Relaxed crystal structures

CsRb2Ag3P2 (R-3m), relaxed in HSEsol:
{"group": "R-3m", "cell": {"a": 6.12, "c": 21.163}, "sites": [["Cs", "3a", 0, 0, 0], ["Rb", "6c", 0, 0, 0.4064], ["Ag", "9d", 0.5, 0, 0.5], ["P", "6c", 0, 0, 0.2455]]}

K2AgP (Cmcm), relaxed in HSEsol:
{"group": "Cmcm", "cell": {"a": 9.762, "b": 7.645, "c": 5.896}, "sites": [["K", "8g", 0.1704, 0.6393, 0.25], ["Ag", "4a", 0, 0, 0], ["P", "4c", 0, 0.2517, 0.25]]}

Na3P (P63/mmc), relaxed in HSEsol:
{"group": "P6_3/mmc", "cell": {"a": 4.902, "c": 8.729}, "sites": [["Na", "2b", 0, 0, 0.25], ["Na", "4f", "1/3", "2/3", 0.5803], ["P", "2c", "1/3", "2/3", 0.25]]}

Na2CuP (Cmcm), relaxed in HSEsol:
{"group": "Cmcm", "cell": {"a": 8.592, "b": 6.904, "c": 5.193}, "sites": [["Na", "8g", 0.1727, 0.6416, 0.25], ["Cu", "4a", 0, 0, 0], ["P", "4c", 0, 0.2605, 0.25]]}

Li2CuP (P63/mmc), relaxed in HSEsol:
{"group": "P6_3/mmc", "cell": {"a": 3.995, "c": 7.636}, "sites": [["Cu", "2b", 0, 0, 0.25], ["Li", "4f", "1/3", "2/3", 0.5852], ["P", "2c", "1/3", "2/3", 0.25]]}

K3P (P63/mmc), relaxed in HSEsol:
{"group": "P6_3/mmc", "cell": {"a": 5.619, "c": 9.935}, "sites": [["K", "2b", 0, 0, 0.25], ["K", "4f", "1/3", "2/3", 0.5803], ["P", "2c", "1/3", "2/3", 0.25]]}

Na2AgP (Cmcm), relaxed in HSEsol:
{"group": "Cmcm", "cell": {"a": 8.603, "b": 7.1, "c": 5.552}, "sites": [["Na", "8g", 0.1755, 0.64, 0.25], ["Ag", "4a", 0, 0, 0], ["P", "4c", 0, 0.2785, 0.25]]}

Na2AuP (Cmcm), relaxed in HSEsol:
{"group": "Cmcm", "cell": {"a": 8.644, "b": 6.829, "c": 5.713}, "sites": [["Na", "8g", 0.1786, 0.646, 0.25], ["Au", "4a", 0, 0, 0], ["P", "4c", 0, 0.2794, 0.25]]}

Na4AgAuP2 (C2/m), relaxed in HSEsol:
{"group": "C2/m", "cell": {"a": 6.987, "b": 8.612, "c": 5.607, "beta": 89.07}, "sites": [["Na", "8j", 0.6426, 0.1767, 0.2541], ["Ag", "2a", 0, 0, 0], ["Au", "2c", 0, 0, 0.5], ["P", "4i", 0.2792, 0, 0.2505]]}

K3P (P-3c1), relaxed in HSEsol:
{"group": "P-3c1", "cell": {"a": 9.733, "c": 9.929}, "sites": [["K", "2a", 0, 0, 0.25], ["K", "4d", "1/3", "2/3", 0.2101], ["K", "12g", 0.0355, 0.3529, 0.4186], ["P", "6f", 0.6632, 0, 0.25]]}
